Relaxed surfaces of Al4Cr4NbV3 (P4mm)

Miller indices refer to the conventional cell with roughly a = 4.5 Å, c = 8.7 Å. A slab's termination, or an adsorbate's site, needn't be the most stable one. Unless it was free, the lattice is the bulk crystal's, which may come from another functional.

A (001) slab (8 Al, 8 Cr, 2 Nb and 6 V atoms, net moment 0.4 μB), relaxed in r2SCAN with the first 12 atoms held:
24
Lattice="4.4249 0 0 0 4.4249 0 0 0 30.6744" pbc="T T F"
Al 0 0 11.701
Al 2.212 2.212 11.721
Cr 2.212 0 13.223
Cr 0 2.212 13.223
Nb 0 0 14.506
V 2.212 2.212 14.469
Al 2.212 0 16.169
Al 0 2.212 16.169
Cr 0 0 17.696
Cr 2.212 2.212 17.701
V 2.212 0 18.926
V 0 2.212 18.926
Al 2.212 0 7.5
Al 0 2.212 7.5
Cr 0 0 8.893
Cr 2.212 2.212 8.892
V 2.212 0 10.166
V 0 2.212 10.166
Al 0 0 20.495
Al 2.212 2.212 20.473
Cr 2.212 0 22.012
Cr 0 2.212 22.012
V 2.212 2.212 23.181
Nb 0 0 23.38

A (100) slab (24 Al, 24 Cr, 6 Nb and 18 V atoms), relaxed in r2SCAN with the first 24 atoms held:
72
Lattice="4.4249 0 0 0 17.5576 0 0 0 25.8421" pbc="T T F"
Cr 2.212 1.508 11.815
Nb 0 2.791 11.815
Al 2.212 4.454 11.815
Cr 0 5.981 11.815
V 2.212 7.211 11.815
Al 0 8.765 11.815
Cr 2.212 10.287 11.815
Nb 0 11.57 11.815
Al 2.212 13.233 11.815
Cr 0 14.76 11.815
V 2.212 15.99 11.815
Al 0 17.544 11.815
Al 2.212 0.006 14.027
Cr 0 1.508 14.027
V 2.212 2.754 14.027
Al 0 4.454 14.027
Cr 2.212 5.986 14.027
V 0 7.211 14.027
Al 2.212 8.785 14.027
Cr 0 10.287 14.027
V 2.212 11.533 14.027
Al 0 13.233 14.027
Cr 2.212 14.765 14.027
V 0 15.99 14.027
Nb 0 2.757 7.261
Al 0 8.745 7.309
Nb 0 11.536 7.261
Al 0 17.524 7.309
Al 2.212 4.424 7.44
V 2.212 7.208 7.357
Al 2.212 13.203 7.44
V 2.212 15.987 7.357
Cr 2.212 1.446 7.492
Cr 0 5.932 7.475
Cr 2.212 10.225 7.492
Cr 0 14.711 7.475
Cr 0 1.565 9.541
Cr 0 10.343 9.541
V 2.212 2.754 9.611
Al 0 4.401 9.585
Cr 2.212 6.005 9.598
V 0 7.219 9.601
Al 2.212 8.767 9.643
V 2.212 11.533 9.611
Al 0 13.18 9.585
Cr 2.212 14.784 9.598
V 0 15.997 9.601
Al 2.212 17.545 9.643
Al 2.212 4.442 16.183
V 2.212 7.227 16.245
Al 0 8.737 16.219
Al 2.212 13.221 16.183
V 2.212 16.005 16.245
Al 0 17.516 16.219
Cr 2.212 1.489 16.267
Nb 0 2.808 16.257
Cr 0 5.982 16.255
Cr 2.212 10.268 16.267
Nb 0 11.587 16.257
Cr 0 14.761 16.255
Cr 0 1.359 18.434
V 2.212 2.719 18.418
Cr 2.212 5.903 18.367
Cr 0 10.138 18.434
V 2.212 11.498 18.418
Cr 2.212 14.682 18.367
Al 0 4.427 18.487
V 0 7.191 18.501
Al 0 13.205 18.487
V 0 15.969 18.501
Al 2.212 8.729 18.588
Al 2.212 17.508 18.588

A (113) slab (40 Al, 40 Cr, 10 Nb and 30 V atoms), relaxed in r2SCAN with the first 24 atoms held:
120
Lattice="6.2577 0 0 0 25.704 0 0 0 23.5525" pbc="T T F"
V 1.564 1.498 11.714
V 4.693 1.498 11.714
Nb 0 7.903 11.691
V 3.129 7.878 11.664
V 1.564 14.35 11.714
V 4.693 14.35 11.714
V 0 20.73 11.664
Nb 3.129 20.755 11.691
Al 0 3.715 11.795
Al 3.129 3.702 11.78
Cr 1.564 5.884 11.823
Cr 4.693 5.884 11.823
Al 1.564 10.181 11.837
Al 4.693 10.181 11.837
Al 0 16.554 11.78
Al 3.129 16.567 11.795
Cr 1.564 18.736 11.823
Cr 4.693 18.736 11.823
Al 1.564 23.033 11.837
Al 4.693 23.033 11.837
Cr 0 12.371 11.888
Cr 3.129 12.367 11.884
Cr 0 25.219 11.884
Cr 3.129 25.223 11.888
Nb 0 12.512 7.233
Nb 3.129 25.364 7.233
Al 3.129 8.39 7.434
V 3.129 12.496 7.37
Al 0 21.242 7.434
V 0 25.348 7.37
V 1.578 6.191 7.453
V 4.679 6.191 7.453
Al 0 8.396 7.468
V 1.551 19.043 7.453
V 4.707 19.043 7.453
Al 3.129 21.248 7.468
Al 1.553 1.887 7.637
Al 4.705 1.887 7.637
Al 1.576 14.739 7.637
Al 4.682 14.739 7.637
Cr 0 4.136 7.689
Cr 3.129 4.121 7.693
Cr 1.523 10.578 7.659
Cr 4.735 10.578 7.659
Cr 0 16.973 7.693
Cr 3.129 16.988 7.689
Cr 1.606 23.43 7.659
Cr 4.651 23.43 7.659
V 0 10.245 9.527
V 3.129 23.097 9.527
V 1.562 3.788 9.584
V 4.695 3.788 9.584
Al 0 5.986 9.645
Cr 1.571 8.135 9.642
Cr 4.687 8.135 9.642
Nb 3.129 10.257 9.553
Al 1.528 12.518 9.623
Al 4.73 12.518 9.623
V 1.567 16.64 9.584
V 4.691 16.64 9.584
Al 3.129 18.838 9.645
Cr 1.558 20.987 9.642
Cr 4.7 20.987 9.642
Nb 0 23.109 9.553
Al 1.601 25.37 9.623
Al 4.657 25.37 9.623
Al 3.129 5.985 9.669
Al 0 18.837 9.669
Cr 0 1.796 9.796
Cr 3.129 1.794 9.786
Cr 0 14.646 9.786
Cr 3.129 14.648 9.796
V 0 5.594 13.77
Nb 3.129 5.628 13.825
V 3.129 18.446 13.77
Nb 0 18.48 13.825
Al 0 1.457 13.874
Al 3.129 1.485 13.851
Al 1.568 7.913 13.921
Al 4.69 7.913 13.921
V 1.557 12.104 13.892
V 4.701 12.104 13.892
Al 0 14.337 13.851
Al 3.129 14.309 13.874
Al 1.561 20.765 13.921
Al 4.697 20.765 13.921
V 1.572 24.956 13.892
V 4.686 24.956 13.892
Cr 1.543 3.603 14.017
Cr 4.715 3.603 14.017
Cr 1.586 16.455 14.017
Cr 4.672 16.455 14.017
Cr 0 10.084 14.065
Cr 3.129 10.095 14.074
Cr 0 22.947 14.074
Cr 3.129 22.936 14.065
Cr 1.6 1.225 15.953
Cr 4.657 1.225 15.953
V 3.129 3.302 15.969
V 1.572 9.795 16.037
V 4.686 9.795 16.037
Cr 1.528 14.077 15.953
Cr 4.729 14.077 15.953
V 0 16.154 15.969
V 1.557 22.647 16.037
V 4.701 22.647 16.037
Nb 0 3.263 16.108
Al 1.51 5.55 16.067
Al 4.748 5.55 16.067
Cr 3.129 7.725 16.068
Cr 0 7.75 16.057
Al 0 12.003 16.111
Al 3.129 12.047 16.09
Nb 3.129 16.115 16.108
Al 1.619 18.402 16.067
Al 4.639 18.402 16.067
Cr 0 20.577 16.068
Cr 3.129 20.602 16.057
Al 0 24.899 16.09
Al 3.129 24.855 16.111
